Relaxed crystal structures

Cu2Ga2Te3Se (C2), relaxed in HSE06:
{"group": "C2", "cell": {"a": 13.155, "b": 5.974, "c": 5.955, "beta": 116.37}, "sites": [["Cu", "4c", 0.119, 0, 0.8559], ["Ga", "4c", 0.1216, 0.4757, 0.3821], ["Te", "2a", 0, 0.739, 0], ["Te", "4c", 0.2498, 0.7353, 0.7585], ["Se", "2b", 0, 0.2381, 0.5]]}

CuIn2AsTe2 (I-4m2), relaxed in HSE06:
{"group": "I-4m2", "cell": {"a": 4.384, "c": 18.626}, "sites": [["Cu", "2a", 0, 0, 0], ["In", "4e", 0, 0, 0.3304], ["As", "2c", 0, 0.5, 0.25], ["Te", "4f", 0, 0.5, 0.5755]]}
